Relaxed structures from a DFT study of an adlayer of CH on Si/Ti-terminated Ti5Si3(0001)

They can include metastable forms and reference structures, such as a clean host or a free molecule. Learned potentials proposed many of the starting structures, and made any amorphous part.

A slab (C14H14Si36Ti54, net moment 1 μB), relaxed in rev-vdW-DF2 with the first 48 atoms held:
118
Lattice="12.894 0 0 -6.447 11.1665 0 0 0 22.5" pbc="T T F"
Si 6.447 0.807 6
Si 2.525 1.458 6
Si 10.369 1.458 6
Ti 0 1.858 6
Ti 4.838 2.793 6
Ti 8.056 2.793 6
Si 0 4.529 6
Si 3.922 5.18 6
Si 8.972 5.18 6
Ti 6.447 5.58 6
Ti -1.609 6.515 6
Ti 1.609 6.515 6
Si 6.447 8.251 6
Si -2.525 8.902 6
Si 2.525 8.902 6
Ti 0 9.303 6
Ti -4.838 10.237 6
Ti 4.838 10.237 6
Ti 4.298 0 7.276
Ti 8.596 0 7.276
Ti -2.149 3.722 7.276
Ti 2.149 3.722 7.276
Ti -4.298 7.444 7.276
Ti 4.298 7.444 7.276
Ti 1.609 0.929 8.552
Ti 11.285 0.929 8.552
Ti 6.447 1.864 8.552
Si 3.922 2.264 8.552
Si 8.972 2.264 8.552
Si 0 2.915 8.552
Ti 4.838 4.651 8.552
Ti 8.056 4.651 8.552
Ti 0 5.586 8.552
Si -2.525 5.987 8.552
Si 2.525 5.987 8.552
Si 6.447 6.637 8.552
Ti -1.609 8.373 8.552
Ti 1.609 8.373 8.552
Ti 6.447 9.308 8.552
Si -3.922 9.709 8.552
Si 3.922 9.709 8.552
Si 0 10.36 8.552
Ti 4.298 0 9.829
Ti 8.596 0 9.829
Ti -2.149 3.722 9.829
Ti 2.149 3.722 9.829
Ti -4.298 7.444 9.829
Ti 4.298 7.444 9.829
Si 10.379 1.44 10.976
Ti 4.919 2.751 10.984
Ti 7.986 2.849 11.038
Si 3.999 5.144 10.974
Ti -1.554 6.516 10.991
Ti 0.09 9.234 10.958
Ti 4.887 10.252 10.976
Ti 0.028 1.823 11.061
Ti 6.505 5.659 11.112
Ti 1.55 6.523 11.127
Si 6.459 8.281 11.13
Si -2.454 8.904 11.059
Ti -4.794 10.276 11.11
Si 6.454 0.723 11.173
Si 2.584 1.522 11.194
Si -0.055 4.46 11.2
Si 9.025 5.238 11.207
Si 2.625 8.902 11.205
Ti -4.259 7.689 12.408
Ti 2.181 4.035 12.462
Ti -2.205 11.084 12.502
Ti 10.591 3.398 12.645
Ti 8.785 0.125 12.67
Ti 4.02 7.017 12.691
Si 3.787 2.516 13.272
Si -2.594 6.205 13.32
Si 0.072 10.353 13.276
Ti 11.602 0.745 13.434
Ti -1.123 8.155 13.404
Si 4.225 9.487 13.444
Si 8.357 2.441 13.528
Ti 5.41 4.498 13.487
Si 6.498 6.859 13.528
Si 0.143 2.81 13.568
Ti 5.974 1.607 13.747
Ti 1.748 8.572 13.673
Ti 6.773 9.473 13.671
Ti 1.821 0.823 13.811
Ti -0.418 5.275 13.773
Ti 8.167 4.933 13.861
Si 1.943 6.06 13.892
C 9.914 1.655 13.96
C 3.637 5.368 14.115
C 5.262 8.106 14.228
Si -3.349 9.506 14.201
C -2.521 4.696 14.315
C -3.13 7.674 14.326
C 3.897 1.106 14.363
C 1.171 4.202 14.417
C -1.414 9.96 14.401
C 0.487 7.125 14.529
C 2.804 10.052 14.47
C 7.023 3.151 14.569
C 0.114 1.354 14.784
H 10.202 1.535 15.032
C 6.735 5.657 14.95
C -4.764 10.209 15.025
H 3.849 5.03 15.156
H 1.675 3.896 15.342
H -3.448 7.353 15.331
H 4.949 7.872 15.255
H -2.526 4.606 15.417
H -1.331 10.313 15.438
H 2.919 10.563 15.434
H 3.879 0.962 15.452
H 0.354 7.16 15.633
H 7.002 3.118 15.675
H -0.058 1.461 15.866
H 6.222 5.797 15.909
H -5.112 10.223 16.068

A slab (C14H14Si36Ti54, net moment 1 μB), relaxed in rev-vdW-DF2 with the first 48 atoms held:
118
Lattice="12.894 0 0 -6.447 11.1665 0 0 0 22.5" pbc="T T F"
Si 6.447 0.807 6
Si 2.525 1.458 6
Si 10.369 1.458 6
Ti 0 1.858 6
Ti 4.838 2.793 6
Ti 8.056 2.793 6
Si 0 4.529 6
Si 3.922 5.18 6
Si 8.972 5.18 6
Ti 6.447 5.58 6
Ti -1.609 6.515 6
Ti 1.609 6.515 6
Si 6.447 8.251 6
Si -2.525 8.902 6
Si 2.525 8.902 6
Ti 0 9.303 6
Ti -4.838 10.237 6
Ti 4.838 10.237 6
Ti 4.298 0 7.276
Ti 8.596 0 7.276
Ti -2.149 3.722 7.276
Ti 2.149 3.722 7.276
Ti -4.298 7.444 7.276
Ti 4.298 7.444 7.276
Ti 1.609 0.929 8.552
Ti 11.285 0.929 8.552
Ti 6.447 1.864 8.552
Si 3.922 2.264 8.552
Si 8.972 2.264 8.552
Si 0 2.915 8.552
Ti 4.838 4.651 8.552
Ti 8.056 4.651 8.552
Ti 0 5.586 8.552
Si -2.525 5.987 8.552
Si 2.525 5.987 8.552
Si 6.447 6.637 8.552
Ti -1.609 8.373 8.552
Ti 1.609 8.373 8.552
Ti 6.447 9.308 8.552
Si -3.922 9.709 8.552
Si 3.922 9.709 8.552
Si 0 10.36 8.552
Ti 4.298 0 9.829
Ti 8.596 0 9.829
Ti -2.149 3.722 9.829
Ti 2.149 3.722 9.829
Ti -4.298 7.444 9.829
Ti 4.298 7.444 9.829
Ti 4.914 10.275 10.941
Si 10.393 1.45 10.973
Ti 4.925 2.763 10.989
Ti 8.001 2.815 11.038
Si 3.999 5.155 10.977
Ti -1.552 6.493 10.971
Ti 0.077 9.252 11.017
Ti 0.041 1.826 11.057
Ti 6.492 5.67 11.148
Ti 1.548 6.551 11.124
Si 6.458 8.286 11.085
Si -2.469 8.885 11.07
Ti -4.784 10.264 11.11
Si 6.436 0.718 11.199
Si 2.589 1.539 11.214
Si -0.032 4.461 11.21
Si 9.013 5.208 11.209
Si 2.616 8.945 11.21
Ti -4.306 7.591 12.364
Ti 2.23 4.07 12.505
Ti -2.301 11.075 12.532
Ti 8.772 0.17 12.63
Ti 10.647 3.452 12.622
Ti 4.004 7.079 12.669
Si 3.851 2.496 13.296
Si -2.586 6.081 13.252
Ti 11.621 0.77 13.435
Ti -1.209 8.034 13.363
Si 4.101 9.585 13.405
Si -0.232 10.24 13.405
Si 8.432 2.539 13.512
Ti 5.403 4.525 13.53
Ti 6.674 9.499 13.535
Si 0.181 2.84 13.554
Si 6.413 6.91 13.553
Ti 6.116 1.564 13.748
Ti 1.643 8.769 13.699
Ti -0.392 5.284 13.819
Si 1.934 6.177 13.837
Ti 1.829 0.838 13.902
C 9.921 1.627 13.942
Ti 8.125 5.039 13.963
C 3.619 5.445 14.103
Si -3.565 9.345 14.137
C -3.341 7.463 14.249
C 5.168 8.215 14.219
C -2.495 4.629 14.344
C 1.125 10.94 14.329
C 3.969 1.079 14.382
C 1.209 4.24 14.423
C -1.757 9.729 14.413
C 7.067 3.203 14.543
C 0.474 7.19 14.512
C 0.115 1.44 14.806
H 10.21 1.512 15.016
C 6.652 5.765 15.004
C -4.906 10.186 14.96
H 3.808 5.152 15.161
H 1.725 3.952 15.346
H -3.506 7.204 15.308
H 4.908 7.977 15.258
H -2.504 4.591 15.447
H -1.628 10.133 15.426
H 1.29 11.109 15.405
H 4.049 0.944 15.47
H 0.375 7.24 15.622
H 7.051 3.154 15.651
H -0.086 1.593 15.878
H 6.126 5.95 15.949
H -5.344 10.133 15.967

A slab (C15H15Si36Ti54, net moment 1.1 μB), relaxed in rev-vdW-DF2 with the first 48 atoms held:
120
Lattice="12.894 0 0 -6.447 11.1665 0 0 0 22.5" pbc="T T F"
Si 6.447 0.807 6
Si 2.525 1.458 6
Si 10.369 1.458 6
Ti 0 1.858 6
Ti 4.838 2.793 6
Ti 8.056 2.793 6
Si 0 4.529 6
Si 3.922 5.18 6
Si 8.972 5.18 6
Ti 6.447 5.58 6
Ti -1.609 6.515 6
Ti 1.609 6.515 6
Si 6.447 8.251 6
Si -2.525 8.902 6
Si 2.525 8.902 6
Ti 0 9.303 6
Ti -4.838 10.237 6
Ti 4.838 10.237 6
Ti 4.298 0 7.276
Ti 8.596 0 7.276
Ti -2.149 3.722 7.276
Ti 2.149 3.722 7.276
Ti -4.298 7.444 7.276
Ti 4.298 7.444 7.276
Ti 1.609 0.929 8.552
Ti 11.285 0.929 8.552
Ti 6.447 1.864 8.552
Si 3.922 2.264 8.552
Si 8.972 2.264 8.552
Si 0 2.915 8.552
Ti 4.838 4.651 8.552
Ti 8.056 4.651 8.552
Ti 0 5.586 8.552
Si -2.525 5.987 8.552
Si 2.525 5.987 8.552
Si 6.447 6.637 8.552
Ti -1.609 8.373 8.552
Ti 1.609 8.373 8.552
Ti 6.447 9.308 8.552
Si -3.922 9.709 8.552
Si 3.922 9.709 8.552
Si 0 10.36 8.552
Ti 4.298 0 9.829
Ti 8.596 0 9.829
Ti -2.149 3.722 9.829
Ti 2.149 3.722 9.829
Ti -4.298 7.444 9.829
Ti 4.298 7.444 9.829
Ti 4.887 2.784 10.938
Si 3.967 5.161 10.945
Ti -1.487 6.519 10.909
Si 10.345 1.435 11.036
Ti 7.937 2.858 10.982
Ti 1.554 6.561 11.049
Ti 4.926 10.261 10.959
Ti -0.002 1.789 11.058
Ti 6.505 5.663 11.074
Si -2.402 8.886 11.088
Si 2.631 8.913 11.093
Ti 0.115 9.322 11.056
Ti -4.715 10.225 11.128
Si 6.415 0.758 11.224
Si -0.029 4.444 11.225
Si 9.062 5.238 11.2
Si 6.473 8.271 11.189
Si 2.551 1.531 11.258
Ti -4.21 7.565 12.418
Ti 4.154 7.09 12.542
Ti 2.21 4.091 12.568
Ti -2.252 11.056 12.559
Ti 10.584 3.48 12.657
Ti 8.594 0.562 12.833
Si 3.827 2.492 13.238
Si -2.276 6.129 13.207
Ti 5.268 4.511 13.325
Ti -1.007 8.101 13.417
Si 4.401 9.359 13.36
Si 8.268 2.97 13.503
Ti 11.122 0.642 13.568
Si -0.15 2.497 13.606
Si 6.512 6.755 13.551
Ti 1.85 8.791 13.578
Si -0.091 10.388 13.566
Si 2.059 6.348 13.652
Ti 6.084 1.767 13.751
Ti 6.865 9.805 13.803
Ti 1.843 1.104 13.882
Ti -0.144 5.11 13.857
Ti 8.473 5.327 13.998
C 3.577 5.409 14.031
C 9.711 2.007 14.1
Si -3.462 9.288 14.208
C 3.145 10.338 14.223
C -3.181 7.39 14.285
C 5.485 8.136 14.281
C 3.95 1.133 14.375
C 1.209 3.445 14.359
C -2.24 4.717 14.359
C -1.687 9.797 14.418
C 0.63 7.133 14.515
C -0.101 0.79 14.638
C 7.167 0.446 14.682
C 6.901 3.761 14.685
C 6.591 5.235 14.882
H 3.765 5.243 15.113
H 9.88 1.99 15.199
C -4.707 10.131 15.209
H 5.15 7.932 15.312
H 3.053 10.431 15.32
H 4.169 0.966 15.436
H 1.47 3.503 15.431
H -3.214 7.124 15.359
H -1.595 10.22 15.428
H -2.244 4.735 15.466
H 7.685 0.164 15.601
H 0.568 7.226 15.621
H -0.099 0.887 15.741
H 6.915 3.219 15.653
H 6.219 5.516 15.876
H -4.571 10.473 16.243

A slab (C15H15Si36Ti54, net moment 0.9 μB), relaxed in rev-vdW-DF2 with the first 48 atoms held:
120
Lattice="12.894 0 0 -6.447 11.1665 0 0 0 22.5" pbc="T T F"
Si 6.447 0.807 6
Si 2.525 1.458 6
Si 10.369 1.458 6
Ti 0 1.858 6
Ti 4.838 2.793 6
Ti 8.056 2.793 6
Si 0 4.529 6
Si 3.922 5.18 6
Si 8.972 5.18 6
Ti 6.447 5.58 6
Ti -1.609 6.515 6
Ti 1.609 6.515 6
Si 6.447 8.251 6
Si -2.525 8.902 6
Si 2.525 8.902 6
Ti 0 9.303 6
Ti -4.838 10.237 6
Ti 4.838 10.237 6
Ti 4.298 0 7.276
Ti 8.596 0 7.276
Ti -2.149 3.722 7.276
Ti 2.149 3.722 7.276
Ti -4.298 7.444 7.276
Ti 4.298 7.444 7.276
Ti 1.609 0.929 8.552
Ti 11.285 0.929 8.552
Ti 6.447 1.864 8.552
Si 3.922 2.264 8.552
Si 8.972 2.264 8.552
Si 0 2.915 8.552
Ti 4.838 4.651 8.552
Ti 8.056 4.651 8.552
Ti 0 5.586 8.552
Si -2.525 5.987 8.552
Si 2.525 5.987 8.552
Si 6.447 6.637 8.552
Ti -1.609 8.373 8.552
Ti 1.609 8.373 8.552
Ti 6.447 9.308 8.552
Si -3.922 9.709 8.552
Si 3.922 9.709 8.552
Si 0 10.36 8.552
Ti 4.298 0 9.829
Ti 8.596 0 9.829
Ti -2.149 3.722 9.829
Ti 2.149 3.722 9.829
Ti -4.298 7.444 9.829
Ti 4.298 7.444 9.829
Si 4.015 5.153 10.942
Si 10.409 1.434 10.992
Ti 4.918 2.764 10.984
Ti 8.003 2.81 11.038
Ti -1.548 6.512 10.962
Ti 0.035 9.262 11.001
Ti 0.039 1.839 11.105
Ti 6.527 5.591 11.057
Ti 1.586 6.542 11.129
Si 6.431 8.242 11.104
Si -2.491 8.898 11.056
Ti 4.861 10.22 11.08
Si 6.424 0.724 11.2
Si 2.57 1.538 11.217
Si -0.005 4.486 11.182
Si 9.038 5.197 11.203
Si 2.568 8.93 11.188
Ti -4.812 10.243 11.151
Ti -4.28 7.55 12.332
Ti 2.297 4.2 12.532
Ti -2.333 11.108 12.528
Ti 8.758 0.203 12.626
Ti 4.064 7.087 12.584
Ti 10.659 3.444 12.659
Si -2.568 6.064 13.245
Si 3.822 2.515 13.266
Ti 5.43 4.515 13.448
Si 6.416 6.896 13.447
Ti -1.297 8.076 13.371
Si -0.285 10.26 13.404
Si 8.434 2.576 13.521
Si 0.242 2.909 13.579
Ti 1.566 8.716 13.633
Si 3.982 9.525 13.561
Ti 6.567 9.473 13.608
Ti 11.643 0.738 13.653
Ti -0.274 5.411 13.681
Ti 6.107 1.588 13.753
Ti 1.848 0.853 13.969
C 9.915 1.657 13.983
Ti 8.12 5.091 13.984
C 3.656 5.329 14.046
Si 2.048 6.279 14.08
Si -3.626 9.351 14.071
C -3.377 7.445 14.221
C -2.383 4.625 14.33
C 1.101 10.947 14.295
C 4.015 1.146 14.393
C 3.222 7.932 14.442
C -1.822 9.77 14.395
C 7.052 3.255 14.527
C 1.213 4.367 14.469
C 0.329 7.233 14.487
C 5.15 10.147 14.836
C 0.229 1.616 14.878
C 6.626 5.863 14.977
C -4.898 10.21 14.965
H 10.136 1.532 15.075
H 3.997 5.109 15.09
H -3.552 7.223 15.286
H 3.812 7.739 15.346
H 1.715 3.99 15.367
H -2.356 4.624 15.431
H -1.75 10.176 15.412
H 1.295 11.086 15.369
H 4.084 1.006 15.483
H 7.042 3.245 15.637
H 0.263 7.362 15.591
H 6.016 6.03 15.874
H 4.936 10.204 15.913
H 0.088 1.796 15.955
H -5.201 10.284 16.017

A slab (C15H15Si36Ti54, net moment 0.9 μB), relaxed in rev-vdW-DF2 with the first 48 atoms held:
120
Lattice="12.894 0 0 -6.447 11.1665 0 0 0 22.5" pbc="T T F"
Si 6.447 0.807 6
Si 2.525 1.458 6
Si 10.369 1.458 6
Ti 0 1.858 6
Ti 4.838 2.793 6
Ti 8.056 2.793 6
Si 0 4.529 6
Si 3.922 5.18 6
Si 8.972 5.18 6
Ti 6.447 5.58 6
Ti -1.609 6.515 6
Ti 1.609 6.515 6
Si 6.447 8.251 6
Si -2.525 8.902 6
Si 2.525 8.902 6
Ti 0 9.303 6
Ti -4.838 10.237 6
Ti 4.838 10.237 6
Ti 4.298 0 7.276
Ti 8.596 0 7.276
Ti -2.149 3.722 7.276
Ti 2.149 3.722 7.276
Ti -4.298 7.444 7.276
Ti 4.298 7.444 7.276
Ti 1.609 0.929 8.552
Ti 11.285 0.929 8.552
Ti 6.447 1.864 8.552
Si 3.922 2.264 8.552
Si 8.972 2.264 8.552
Si 0 2.915 8.552
Ti 4.838 4.651 8.552
Ti 8.056 4.651 8.552
Ti 0 5.586 8.552
Si -2.525 5.987 8.552
Si 2.525 5.987 8.552
Si 6.447 6.637 8.552
Ti -1.609 8.373 8.552
Ti 1.609 8.373 8.552
Ti 6.447 9.308 8.552
Si -3.922 9.709 8.552
Si 3.922 9.709 8.552
Si 0 10.36 8.552
Ti 4.298 0 9.829
Ti 8.596 0 9.829
Ti -2.149 3.722 9.829
Ti 2.149 3.722 9.829
Ti -4.298 7.444 9.829
Ti 4.298 7.444 9.829
Ti 7.972 2.851 10.907
Si 3.942 5.14 10.93
Si 10.369 1.464 11.026
Ti -1.569 6.484 11.013
Ti 0.089 9.274 11.009
Ti 4.945 10.305 10.966
Si 2.528 1.493 11.111
Ti 0.013 1.84 11.071
Ti 4.864 2.766 11.095
Ti 6.438 5.624 11.139
Ti 1.537 6.551 11.132
Si 6.453 8.26 11.061
Si -2.448 8.868 11.066
Ti -4.755 10.216 11.09
Si 6.443 0.749 11.218
Si -0.024 4.47 11.209
Si 8.988 5.234 11.206
Si 2.632 8.941 11.272
Ti -4.309 7.627 12.382
Ti -2.248 11.093 12.363
Ti 10.662 3.572 12.59
Ti 2.255 3.999 12.556
Ti 8.758 0.206 12.718
Ti 3.994 6.927 12.711
Si 8.375 2.617 13.282
Si -2.608 6.223 13.324
Si 4.252 9.382 13.27
Si -0.146 10.312 13.324
Ti -1.18 8.171 13.445
Si 3.727 2.208 13.457
Si 6.431 6.778 13.512
Ti 6.728 9.401 13.525
Ti 11.391 0.659 13.638
Si 0.077 2.892 13.56
Ti 1.544 0.804 13.651
C 9.906 1.902 13.833
Ti -0.46 5.344 13.847
Ti 1.753 8.883 13.848
Si 1.858 6.163 13.852
Ti 6.116 1.584 14
Ti 5.332 4.328 13.97
Si -3.557 9.54 14.017
Ti 8.154 5.053 14.061
C 3.572 5.552 14.18
C 5.251 8.063 14.165
C -1.798 10.22 14.25
C -3.217 7.709 14.285
C 1.185 4.296 14.398
C -2.515 4.754 14.38
C 3.353 10.4 14.408
C 1.015 11.131 14.415
C 7.231 3.246 14.507
C 0.496 7.275 14.543
C 0.035 1.487 14.783
H 10.087 1.853 14.94
C -4.929 10.291 14.902
C 4.645 2.638 15.022
C 6.654 5.752 15.104
H 3.738 5.154 15.211
H 4.957 7.943 15.216
H 1.653 3.959 15.332
H -3.499 7.46 15.321
H -1.715 10.548 15.299
H -2.493 4.621 15.477
H 3.318 10.554 15.494
H 1.127 11.068 15.51
H 7.361 3.103 15.6
H 0.352 7.22 15.65
H -0.139 1.597 15.865
H 4.183 2.541 16.015
H 6.248 6.213 16.013
H -5.25 10.226 15.951

A slab (C15H15Si36Ti54, net moment 0.9 μB), relaxed in rev-vdW-DF2 with the first 48 atoms held:
120
Lattice="12.894 0 0 -6.447 11.1665 0 0 0 22.5" pbc="T T F"
Si 6.447 0.807 6
Si 2.525 1.458 6
Si 10.369 1.458 6
Ti 0 1.858 6
Ti 4.838 2.793 6
Ti 8.056 2.793 6
Si 0 4.529 6
Si 3.922 5.18 6
Si 8.972 5.18 6
Ti 6.447 5.58 6
Ti -1.609 6.515 6
Ti 1.609 6.515 6
Si 6.447 8.251 6
Si -2.525 8.902 6
Si 2.525 8.902 6
Ti 0 9.303 6
Ti -4.838 10.237 6
Ti 4.838 10.237 6
Ti 4.298 0 7.276
Ti 8.596 0 7.276
Ti -2.149 3.722 7.276
Ti 2.149 3.722 7.276
Ti -4.298 7.444 7.276
Ti 4.298 7.444 7.276
Ti 1.609 0.929 8.552
Ti 11.285 0.929 8.552
Ti 6.447 1.864 8.552
Si 3.922 2.264 8.552
Si 8.972 2.264 8.552
Si 0 2.915 8.552
Ti 4.838 4.651 8.552
Ti 8.056 4.651 8.552
Ti 0 5.586 8.552
Si -2.525 5.987 8.552
Si 2.525 5.987 8.552
Si 6.447 6.637 8.552
Ti -1.609 8.373 8.552
Ti 1.609 8.373 8.552
Ti 6.447 9.308 8.552
Si -3.922 9.709 8.552
Si 3.922 9.709 8.552
Si 0 10.36 8.552
Ti 4.298 0 9.829
Ti 8.596 0 9.829
Ti -2.149 3.722 9.829
Ti 2.149 3.722 9.829
Ti -4.298 7.444 9.829
Ti 4.298 7.444 9.829
Si 3.988 5.142 10.937
Si 10.403 1.438 11.015
Ti 7.995 2.828 10.997
Ti -1.56 6.514 10.993
Si -2.499 8.887 11.05
Ti 0.026 9.261 10.993
Si 2.534 1.504 11.12
Ti 0.03 1.865 11.084
Ti 4.884 2.756 11.069
Ti 6.502 5.559 11.07
Ti 1.595 6.523 11.136
Si 6.411 8.22 11.119
Ti 4.848 10.208 11.084
Si 6.441 0.733 11.201
Si 0.008 4.497 11.178
Si 9.033 5.222 11.201
Si 2.557 8.911 11.179
Ti -4.835 10.236 11.156
Ti -2.283 11.108 12.349
Ti -4.315 7.592 12.35
Ti 8.738 0.128 12.608
Ti 10.705 3.536 12.608
Ti 2.37 4.131 12.605
Ti 4.054 7.048 12.605
Si -2.596 6.183 13.319
Si -0.204 10.325 13.319
Si 3.771 2.241 13.441
Si 8.502 2.537 13.396
Si 6.391 6.781 13.441
Ti -1.334 8.216 13.481
Ti 11.66 0.713 13.571
Si 0.209 2.984 13.565
Ti -0.292 5.499 13.633
Ti 1.538 8.67 13.634
Si 3.967 9.494 13.565
Ti 1.627 0.816 13.732
Ti 5.388 4.335 13.656
Ti 6.553 9.35 13.733
C 9.991 1.677 13.867
Ti 6.154 1.598 13.996
Ti 8.141 5.041 13.998
Si -3.615 9.532 13.974
C 3.637 5.344 14.058
Si 2.035 6.268 14.117
C -2.445 4.69 14.321
C -3.322 7.658 14.255
C -1.845 10.216 14.254
C 1.164 10.94 14.321
C 7.294 3.235 14.528
C 1.177 4.436 14.469
C 0.285 7.28 14.532
C 3.195 7.928 14.467
C 0.203 1.66 14.827
C 5.111 10.16 14.827
C -4.917 10.283 14.937
H 10.211 1.549 14.96
C 4.744 2.52 15.01
C 6.638 5.801 15.012
H 3.983 5.147 15.106
H -3.636 7.433 15.287
H -1.809 10.603 15.285
H 1.638 4.023 15.374
H -2.381 4.591 15.416
H 3.782 7.735 15.373
H 1.281 10.93 15.416
H 7.32 3.22 15.634
H 0.214 7.323 15.642
H -0.038 1.778 15.893
H 4.236 2.838 15.929
H 6.105 6.082 15.929
H 4.886 10.312 15.892
H -5.097 10.389 16.014

A slab (Si36Ti54, net moment 1.9 μB), relaxed in rev-vdW-DF2 with the first 48 atoms held:
90
Lattice="12.894 0 0 -6.447 11.1665 0 0 0 22.5" pbc="T T F"
Si 6.447 0.807 6
Si 2.525 1.458 6
Si 10.369 1.458 6
Ti 0 1.858 6
Ti 4.838 2.793 6
Ti 8.056 2.793 6
Si 0 4.529 6
Si 3.922 5.18 6
Si 8.972 5.18 6
Ti 6.447 5.58 6
Ti -1.609 6.515 6
Ti 1.609 6.515 6
Si 6.447 8.251 6
Si -2.525 8.902 6
Si 2.525 8.902 6
Ti 0 9.303 6
Ti -4.838 10.237 6
Ti 4.838 10.237 6
Ti 4.298 0 7.276
Ti 8.596 0 7.276
Ti -2.149 3.722 7.276
Ti 2.149 3.722 7.276
Ti -4.298 7.444 7.276
Ti 4.298 7.444 7.276
Ti 1.609 0.929 8.552
Ti 11.285 0.929 8.552
Ti 6.447 1.864 8.552
Si 3.922 2.264 8.552
Si 8.972 2.264 8.552
Si 0 2.915 8.552
Ti 4.838 4.651 8.552
Ti 8.056 4.651 8.552
Ti 0 5.586 8.552
Si -2.525 5.987 8.552
Si 2.525 5.987 8.552
Si 6.447 6.637 8.552
Ti -1.609 8.373 8.552
Ti 1.609 8.373 8.552
Ti 6.447 9.308 8.552
Si -3.922 9.709 8.552
Si 3.922 9.709 8.552
Si 0 10.36 8.552
Ti 4.298 0 9.829
Ti 8.596 0 9.829
Ti -2.149 3.722 9.829
Ti 2.149 3.722 9.829
Ti -4.298 7.444 9.829
Ti 4.298 7.444 9.829
Si 6.447 0.772 11.093
Si 2.555 1.475 11.093
Si 10.338 1.476 11.093
Ti 0 1.826 11.081
Ti 4.865 2.809 11.082
Ti 8.028 2.81 11.081
Si 0 4.494 11.093
Si 3.891 5.198 11.093
Si 9.002 5.197 11.093
Ti 6.447 5.548 11.082
Ti -1.581 6.531 11.082
Ti 1.58 6.532 11.081
Si 6.447 8.216 11.093
Si -2.555 8.92 11.093
Si 2.555 8.919 11.093
Ti 0 9.27 11.082
Ti -4.866 10.254 11.081
Ti 4.866 10.254 11.081
Ti 4.299 0.001 12.539
Ti 8.595 -0.001 12.54
Ti -2.149 3.723 12.54
Ti 2.149 3.721 12.54
Ti -4.298 7.443 12.539
Ti 4.299 7.446 12.54
Ti 1.627 0.938 13.471
Ti 11.267 0.939 13.471
Ti 6.448 1.844 13.47
Ti 4.821 4.661 13.47
Ti 8.074 4.661 13.471
Ti 0.001 5.566 13.471
Ti -1.625 8.383 13.47
Ti 1.627 8.383 13.47
Ti 6.448 9.288 13.471
Si 3.958 2.285 13.674
Si 8.937 2.285 13.672
Si 0 2.874 13.673
Si -2.489 6.007 13.674
Si 2.49 6.007 13.671
Si 6.447 6.596 13.674
Si -3.956 9.729 13.671
Si 3.958 9.73 13.673
Si 0 10.319 13.674
